Relaxed structures: amorphous Al80Mg14Sr6 oxide

A learned potential made each cell by melting and quenching, and DFT then relaxed it at 0 K.

A cell of the glass, with its volume free (Al34Mg6O59Sr2), relaxed in r2SCAN+rVV10:
101
Lattice="10.4816 0 0 0 10.4816 0 0 0 10.4816" pbc="T T T"
O 5.764 4.524 0.036
O 1.957 2.028 0.411
O 6.03 10.292 0.438
O 4.403 6.815 0.483
Al 9.698 9.627 0.597
O 4.419 2.32 0.924
Al 1.016 3.61 0.878
Mg 8.665 4.106 1.221
O 0.432 5.243 1.212
Al 2.01 9.678 1.181
O 8.642 0.315 1.33
Al 5.623 3.484 1.439
Al 7.062 0.942 1.548
O 7.162 2.689 1.534
Sr 6.956 7.117 1.501
O 9.624 8.09 1.506
O 10.067 2.771 1.558
O 0.494 10.375 1.591
Al 0.468 6.854 1.66
O 1.916 7.939 1.658
Al 4.927 9.973 1.827
O 3.291 0.077 1.912
Al 3.541 7.283 1.851
Al 2.926 1.888 2.086
O 2.468 3.682 2.087
Al 10.111 1.251 2.442
O 4.792 8.361 2.49
O 8.2 5.392 2.574
O 5.973 0.435 2.846
O 5.041 4.164 3.02
Al 3.269 4.573 3.326
O 3.348 6.344 3.331
O 1.267 1.684 3.404
O 0.066 6.754 3.447
Al 9.535 8.308 3.407
O 7.812 8.447 3.518
O 3.786 1.752 3.747
O 9.013 1.296 3.92
Al 9.33 5.419 3.866
Mg 4.611 7.68 4.39
Al 5.234 0.81 4.487
Al 0.895 3.1 4.532
O 9.75 3.768 4.451
O 10.252 9.489 4.47
Al 5.689 3.694 4.626
O 1.987 4.478 4.552
O 6.416 2.101 4.738
Al 2.518 1.025 4.811
Al 8.216 2.691 4.85
Mg 1.941 6.46 4.903
Al 6.957 8.702 5.032
O 5.361 9.532 5.028
O 2.424 9.781 4.994
O 7.28 4.299 5.064
O 6.286 7.071 5.323
Al 9.197 0.217 5.395
O 8.935 6.285 5.381
O 4.519 4.364 5.722
O 1.57 2.134 5.889
Al 7.327 5.822 5.914
Al 1.02 9.223 5.934
O 3.594 7.205 5.974
O 0.786 7.478 6.034
O 4.107 1.133 6.063
O 7.999 9.548 6.134
O 8.587 1.766 6.34
Mg 3.067 3.195 6.61
Mg 3.802 9.238 6.57
Al 3.996 5.725 6.828
Al 9.981 6.63 6.756
O 10.269 10.29 6.83
O 2.5 4.926 7.294
O 2.022 9.309 7.482
O 7.474 5.547 7.619
Al 4.743 1.197 7.71
O 10.36 5.226 7.679
O 9.044 7.678 7.822
Al 9.019 9.452 7.824
Al 7.761 1.736 7.894
O 6.091 2.278 7.917
O 5.073 10.005 8.138
O 4.981 5.627 8.25
O 3.423 2.135 8.437
O 7.818 0.082 8.62
Sr 1.129 1.081 8.603
Mg 6.508 4.134 8.658
Al 1.533 5.184 8.744
Al 7.934 6.738 8.848
O 8.367 3.051 8.853
Al 9.474 4.372 8.923
Al 1.485 8.55 8.968
O 1.459 6.866 9.254
Al 6.366 9.643 9.282
O 10.19 9.421 9.381
O 0.562 3.793 9.536
O 7.013 8.029 9.575
O 2.979 4.504 9.903
Al 4.422 5.517 9.881
O 8.548 5.507 9.989
O 2.312 9.653 10.002
Al 3.336 2.774 10.073

A cell of the glass, with its volume free (Al34Mg6O60Sr3), relaxed in r2SCAN+rVV10:
103
Lattice="10.5318 0 0 0 10.5318 0 0 0 10.5318" pbc="T T T"
O 9.741 3 0.317
Sr 5.707 0.957 0.542
Al 3.565 6.137 0.461
Al 6.421 4.836 0.643
Mg 6.296 7.936 0.639
O 7.604 9.382 0.639
O 10.176 8.113 0.741
Al 9.191 1.426 0.812
O 2.83 1.907 0.835
O 4.653 9.156 0.777
Al 3.458 3.511 0.863
O 2.123 7.003 1.12
Mg 8.751 6.628 1.212
O 5.229 6.162 1.28
O 10.034 10.526 1.276
O 5.151 3.429 1.493
Al 9.421 4.098 1.669
O 7.807 4.7 1.707
O 10.395 5.515 1.689
O 7.756 1.47 1.764
O 2.834 4.808 1.871
Al 2.563 0.85 2.183
Al 0.19 9.19 2.177
O 1.856 9.731 2.325
Al 1.435 5.829 2.425
O 7.395 7.367 2.504
Mg 7.877 9.943 2.596
Mg 3.702 8.992 2.713
O 4.18 0.519 2.825
O 9.688 2.869 2.897
Al 5.959 6.465 3.111
Al 5.227 3.328 3.326
O 9.489 8.76 3.373
Al 8.054 2.145 3.5
O 1.663 1.556 3.559
O 6.281 2.001 3.672
O 4.595 7.502 3.702
Al 0.553 2.864 3.949
O 5.78 4.884 3.863
O 1.413 6.885 3.889
O 6.265 9.701 3.936
O 8.7 0.628 4.044
O 1.129 4.494 4.066
Al 5.323 0.638 4.199
Al 8.404 7.534 4.229
O 9.119 5.961 4.502
O 4.026 2.936 4.586
O 3.089 9.608 4.795
Al 1.895 0.426 4.915
Sr 3.446 5.368 4.895
O 6.775 6.995 4.881
Al 5.67 8.347 4.914
O 8.118 3.165 5.041
Al 0.23 5.776 5.051
Al 9.37 10.104 5.197
Mg 1.524 8.263 5.347
Mg 7.45 5.062 5.376
O 0.556 9.98 5.383
O 0.242 2.319 5.618
O 8.613 8.635 5.747
O 5.093 0.825 6.027
Al 9.062 2.356 6.218
Al 3.934 2.302 6.262
O 0.581 6.934 6.375
O 2.65 0.953 6.458
O 5.185 8.917 6.476
O 10.483 4.654 6.645
Al 3.612 9.801 6.555
O 9.022 0.622 6.687
O 2.668 3.578 6.834
Al 0.997 3.29 6.914
O 2.447 8.638 7.168
O 7.005 4.762 7.298
O 3.558 5.919 7.267
Al 8.543 8.486 7.516
Al 5.768 10.373 7.549
O 4.873 3.177 7.567
O 8.611 6.788 7.718
Al 10.303 6.099 7.791
O 8.484 2.671 7.928
O 7.304 9.638 8.016
Al 6.582 3.201 8.103
Al 3.711 4.398 8.089
Al 2.64 7.146 8.052
Sr 0.951 0.074 8.195
Al 8.113 0.762 8.225
O 6.443 1.359 8.388
O 0.599 2.554 8.42
O 4.266 10.139 8.508
Al 7.753 5.559 8.734
O 9.723 8.984 8.758
O 1.121 6.678 8.923
Al 9.729 3.296 9.119
O 9.471 5.005 9.085
O 3.701 7.311 9.546
O 8.993 0.728 9.719
O 6.73 3.961 9.691
Al 3.677 9.089 9.849
O 3.566 4.557 9.897
O 1.93 9.264 9.959
O 7.284 6.423 10.247
Al 1.136 7.743 10.356
Al 9.177 9.5 10.385

A cell of the glass, with its volume free (Al34Mg6O60Sr3), relaxed in r2SCAN+rVV10:
103
Lattice="10.5308 0 0 0 10.5308 0 0 0 10.5308" pbc="T T T"
Al 5.128 7.787 0.16
O 5.669 1.809 0.412
Al 7.87 7.052 0.445
O 4.883 9.649 0.505
O 6.341 6.123 0.633
O 8.647 0.75 0.653
Al 1.504 9.245 0.773
Al 7.326 1.895 1.039
Al 1.373 3.518 0.968
Mg 0.248 6.58 1.234
Mg 4.253 2.844 1.336
Al 8.723 4.104 1.328
O 1.926 5.249 1.268
O 10.463 9.869 1.448
O 10.289 3.333 1.488
O 8.869 5.839 1.504
O 4.338 7.14 1.663
O 7.932 8.355 1.662
Al 8.42 10.014 1.954
O 2.402 2.804 2.161
Al 5.486 5.813 2.16
Al 5.177 10.397 2.175
O 6.864 0.415 2.287
O 7.787 3.009 2.376
O 2.208 9.043 2.37
O 4.203 1.234 2.648
O 4.643 4.341 2.554
O 10.52 7.639 2.955
Al 3.596 8.101 2.965
Mg 2.757 4.731 3.146
Al 0.487 9.44 3.235
Mg 8.058 7.285 3.375
O 4.89 9.183 3.391
Sr 10.025 2.112 3.564
O 6.378 6.175 3.607
O 9.209 10.234 3.581
Al 2.773 1.863 3.69
Sr 6.057 2.376 3.933
O 3.295 6.743 3.986
O 1.491 0.589 4.055
O 1.665 3.432 4.457
Al 0.107 7.26 4.682
O 7.378 8.673 4.975
O 0.739 8.882 5.025
O 3.861 2.091 5.095
O 9.453 3.797 5.088
Al 5.755 5.481 5.125
O 1.172 5.938 5.129
O 9.029 6.774 5.061
Al 8.201 10.23 5.137
Mg 5.494 9.582 5.245
O 6.735 0.672 5.525
O 6.672 4.045 5.525
Al 0.539 4.311 5.467
O 4.057 4.89 5.595
Al 2.868 6.232 5.578
Al 1.764 10.222 5.594
O 3.38 9.607 5.757
O 9.36 0.438 6.199
Al 7.754 7.293 6.193
Al 3.848 3.267 6.344
Al 8.242 4.165 6.29
O 6.138 6.599 6.376
O 2.978 7.075 7.064
O 1.36 0.421 7.244
O 0.306 4.534 7.176
Al 3.752 8.637 7.154
O 5.411 9.005 7.22
Mg 6.567 1.712 7.267
O 8.362 5.664 7.316
O 8.167 8.466 7.51
O 8.062 2.984 7.617
O 2.567 3.289 7.554
Al 10.152 0.556 7.678
O 5.034 3.007 7.699
O 0.31 7.282 7.882
Al 9.884 5.748 8.244
Al 6.728 9.117 8.317
Al 1.249 4.002 8.576
Sr 6.011 5.301 8.617
Al 9.55 8.232 8.586
O 2.756 9.036 8.551
Al 2.011 7.319 8.73
Al 2.323 0.171 8.753
O 6.569 0.293 8.756
O 10.069 1.717 9.028
Al 3.646 2.898 8.961
O 9.887 9.852 8.987
O 3.779 1.09 9.103
Al 8.973 3.085 9.099
O 1.948 5.553 9.092
O 10.099 4.41 9.422
O 3.985 6.914 9.654
O 9.095 6.946 9.681
O 6.621 8.066 9.722
Al 5.251 0.486 9.899
O 1.906 2.987 9.91
O 4.177 4.123 10.18
O 1.482 0.18 10.289
Al 10.192 0.431 10.39
O 7.896 3.306 10.446
Al 3.112 5.559 10.425
O 1.323 7.752 10.453

A cell of the glass, with its volume free (Al34Mg6O59Sr2), relaxed in r2SCAN+rVV10:
101
Lattice="10.5408 0 0 0 10.5408 0 0 0 10.5408" pbc="T T T"
Mg 3.61 2.177 0.008
Al 2.802 5.104 0.187
O 6.56 6.76 0.154
O 10.538 7.634 0.242
O 10.329 2.456 0.559
O 1.126 4.602 0.556
Al 10.397 9.329 0.709
Al 7.561 0.144 0.849
O 5.367 1.727 0.829
Al 6.709 2.893 0.947
O 4.327 8.113 1.254
Mg 6.241 8.382 1.447
O 3.806 5.44 1.531
Mg 5.707 5.545 1.518
O 8.835 9.572 1.46
O 7.972 1.79 1.611
Al 0.965 3.088 1.623
O 2.611 2.558 1.708
Al 2.882 9.206 1.693
O 1.113 9.725 1.888
Sr 9.276 6.344 1.986
Al 5.111 0.908 2.361
O 6.518 3.955 2.367
O 6.459 10.226 2.391
O 3.697 10.496 2.553
O 6.715 7.044 2.843
Al 9.093 1.998 2.974
O 10.309 3.317 2.968
Mg 3.089 6.197 3.192
O 2.446 8.107 3.21
Al 3.05 2.802 3.418
Mg 8.635 9.696 3.41
O 4.781 2.285 3.545
Al 1.014 9.156 3.553
O 10.005 0.609 3.662
O 2.367 4.465 3.681
O 10.02 8.272 3.722
Al 6.338 3.215 4.031
O 10.361 5.631 4.043
O 7.709 2.029 4.146
O 1.671 2.207 4.346
Al 0.747 4.111 4.292
Sr 4.653 9.027 4.263
Al 6.254 6.389 4.368
O 4.491 6.281 4.589
O 6.924 4.851 4.761
Al 10.244 7.068 4.96
Al 0.62 1.031 5.136
O 1.295 9.843 5.215
O 7.98 9.853 5.246
Al 8.044 1.07 5.64
O 6.29 7.489 5.784
O 9.619 1.798 5.893
O 6.037 2.864 5.862
O 1.207 7.177 5.898
O 4.963 10.532 6.011
O 0.645 4.274 6.116
O 9.006 7.256 6.229
Al 7.66 8.487 6.297
Al 6.835 4.322 6.449
Al 4.463 6.532 6.385
O 3.673 8.164 6.475
Al 1.937 8.761 6.588
O 1.214 1.675 6.831
Al 5.472 1.466 6.867
Al 1.378 5.692 6.855
Al 10.433 2.907 6.974
O 8.437 4.457 7.106
O 3.074 5.48 7.119
O 7.252 1.147 7.201
O 5.474 5.178 7.276
O 4.009 2.541 7.359
Al 9.032 6.028 7.547
Al 4.486 9.555 7.488
O 2.772 10.209 7.567
Al 2.663 1.471 7.715
Al 4.076 4.226 7.94
O 7.309 9.059 7.903
O 0.202 5.987 8.223
O 1.234 8.519 8.23
O 5.21 0.392 8.452
O 7.748 6.602 8.576
Al 6.953 0.112 8.687
O 10.227 3.08 8.65
O 4.911 8.119 8.748
Al 6.694 7.97 9.242
Al 1.752 10.109 9.193
O 2.313 1.295 9.407
Al 0.912 7.226 9.373
Mg 9.789 1.394 9.618
O 3.53 3.992 9.582
O 7.939 0.971 9.82
O 2.56 6.638 9.835
O 0.111 10.269 9.811
Al 7.427 5.417 9.866
Al 10.268 3.96 10.133
Al 3.798 7.916 10.123
O 6.456 4.046 10.202
O 6.73 9.403 10.331
O 2.716 9.279 10.395
O 8.989 5.041 10.504

A cell of the glass, with its volume free (Al34Mg6O60Sr3), relaxed in r2SCAN+rVV10:
103
Lattice="10.5824 0 0 0 10.5824 0 0 0 10.5824" pbc="T T T"
Mg 3.82 8.383 0.144
O 5.417 1.54 0.16
O 3.866 6.432 0.171
O 0.91 0.385 0.418
Al 7.752 5.19 0.383
Al 2.766 3.324 0.474
Al 2.751 0.372 0.633
Al 4.962 5.265 0.858
Mg 10.407 2.04 0.954
O 7.722 3.462 1.086
Al 0.187 6.32 1.245
O 9.043 6.012 1.316
Al 0.57 9.364 1.337
O 1.322 3.145 1.446
O 2.476 9.298 1.396
O 6.513 5.993 1.457
O 3.983 3.94 1.642
O 7.411 0.71 1.74
Al 5.49 0.792 1.781
O 5.241 9.519 1.868
O 7.795 8.541 1.996
O 3.651 0.821 2.11
O 0.585 7.782 2.141
O 1.539 5.62 2.234
Al 8.448 10.092 2.547
O 9.456 2.086 2.552
Al 7.669 2.377 2.597
Al 7.814 6.819 2.576
O 10.168 10.122 2.62
O 5.835 2.24 2.826
Al 1.543 4.03 2.935
Al 3.558 9.578 2.853
O 3.634 7.402 3.056
Al 1.891 7.207 3.175
Al 6.208 9.019 3.336
Al 4.499 3.251 3.46
O 6.418 7.328 3.758
O 5.136 4.841 3.922
O 8.846 6.387 3.941
O 2.738 3.274 3.979
O 0.119 4.162 4.007
Al 4.86 6.57 3.981
O 2.188 9.451 4.081
O 7.52 10.022 4.078
Al 9.881 2.614 4.159
O 4.751 9.524 4.295
O 8.111 2.804 4.372
Mg 0.435 10.337 4.373
Al 10.293 5.758 4.649
O 1.195 6.708 4.667
O 0.611 1.661 4.814
Al 2.164 2.285 5.41
O 4.878 2.85 5.374
Al 3.41 9.677 5.47
O 3.221 0.896 5.566
O 4.761 6.406 5.728
Al 5.209 4.561 5.807
O 9.622 10.091 5.843
Al 7.816 10.271 5.811
Al 7.6 2.769 6.045
Sr 7.807 6.674 6.122
O 6.778 1.147 6.234
Al 4.867 1.324 6.354
O 6.904 4.364 6.416
O 10.06 5.826 6.369
O 2.809 8.322 6.519
Mg 1.093 7.138 6.551
O 7.169 8.899 6.689
O 9.113 2.611 6.939
O 2.125 3.101 6.989
O 4.553 10.153 6.991
Al 3.832 6.831 7.151
O 4.6 4.713 7.523
Al 10.22 9.916 7.503
Al 5.777 9.107 7.694
O 2.319 6.089 7.772
O 10.522 8.198 7.816
O 1.208 0.05 8.036
Sr 0.153 4.35 8.03
O 4.549 1.983 8.061
Al 3.465 3.48 8.078
O 4.923 7.688 8.239
Mg 2.845 9.434 8.192
Mg 6.523 4.558 8.396
O 8.998 0.063 8.497
Al 8.841 1.796 8.478
O 7.384 2.607 8.982
O 6.226 10.065 9.078
Al 4.984 0.696 9.254
O 7.908 5.707 9.292
Al 1.084 1.166 9.363
Al 0.542 7.829 9.41
O 10.292 2.278 9.498
O 2.274 8.017 9.467
O 2.755 4.287 9.573
Al 2.538 6.119 9.582
O 3.687 10.206 9.844
Sr 7.891 8.618 10.02
O 2.608 1.849 10.079
O 0.718 6.143 10.107
O 5.748 4.31 10.188
Al 6.578 2.799 10.488
O 10.204 8.691 10.563

A cell of the glass, with its volume free (Al34Mg6O59Sr2), relaxed in r2SCAN+rVV10:
101
Lattice="10.3719 0 0 0 10.3719 0 0 0 10.3719" pbc="T T T"
O 1.561 9.172 0.028
O 5.839 6.374 0.141
Mg 7.144 7.932 0.102
O 9.124 2.875 0.304
O 9.139 10.263 0.302
O 4.145 2.665 0.433
O 1.313 1.476 0.462
Al 0.46 3.048 0.716
O 6.343 9.56 0.693
Al 7.56 0.452 0.91
O 3.353 5.071 0.988
O 3.776 7.915 1.136
O 0.08 6.973 1.293
Al 4.739 9.447 1.313
Al 7.796 3.563 1.417
Al 1.721 7.962 1.426
O 8.208 5.321 1.529
O 3.633 0.431 1.601
O 6.804 1.885 1.604
Al 5.219 2.604 1.798
Al 6.486 5.891 1.829
O 0.867 4.103 2.051
O 6.078 4.152 2.134
O 7.415 7.495 2.055
Al 2.279 5.045 2.371
Al 9.096 6.674 2.437
O 8.067 0.07 2.741
O 2.306 6.781 2.757
O 1.765 9.148 2.834
Al 4.065 7.401 3.002
O 5.146 8.883 2.964
O 8.555 3.064 3.06
O 5.214 6.11 3.078
Al 2.736 0.282 3.172
Al 7.553 8.811 3.257
O 4.521 2.641 3.375
O 9.263 8.247 3.5
O 1.276 1.16 3.575
Al 7.967 1.533 3.736
Al 4.884 4.403 3.706
Mg 0.001 9.868 3.674
O 3.057 4.65 3.916
O 9.284 5.798 3.956
Al 9.212 4.132 4.302
O 3.881 0.148 4.524
Mg 1.921 7.877 4.601
O 3.845 7.726 4.807
O 6.774 8.91 4.824
Al 4.952 9.139 4.836
O 0.455 3.599 4.923
O 9.311 1.287 4.994
O 6.834 1.633 5.042
Al 0.615 1.838 5.006
Mg 4.913 1.777 5.082
Al 1.851 4.668 5.175
Mg 9.788 7.283 5.217
O 5.466 4.378 5.353
O 0.598 9.122 5.436
O 1.232 6.252 5.544
O 8.338 3.884 5.817
Al 8.074 1.797 6.433
O 1.402 1.312 6.483
Al 6.756 4.217 6.507
Al 7.218 8.886 6.541
O 2.509 3.918 6.618
O 8.432 7.568 6.579
Sr 4.185 6.095 6.725
O 5.389 9.019 6.835
O 4.33 1.55 6.91
Al 0.921 9.885 7.003
O 7.881 0.062 7.086
Al 2.779 2.24 7.192
Sr 0.084 4.216 7.536
O 6.765 2.76 7.558
O 6.46 5.516 7.659
O 2.493 9.477 7.686
O 9.157 2.329 7.866
O 0.511 7.979 7.919
Al 9.237 7.43 8.15
Al 4.179 9.353 8.09
Mg 5.544 1.479 8.431
O 10.334 0.041 8.453
O 3.828 7.728 8.804
Al 8.553 10.285 8.764
O 2.731 2.395 8.928
Al 1.96 8.178 8.902
O 8.086 8.531 8.927
O 4.177 5.023 9.047
O 9.537 5.949 9.05
Al 7.989 2.689 9.131
Al 5.981 5.065 9.258
O 4.332 0.143 9.43
O 7.302 1.055 9.488
Al 3.088 3.902 9.934
O 1.175 4.23 9.883
O 6.92 3.814 10.011
O 1.954 6.749 10.034
Al 0.411 0.1 10.172
Al 3.844 6.527 10.248
Al 3.156 1.227 10.339
Al 0.42 5.867 10.278
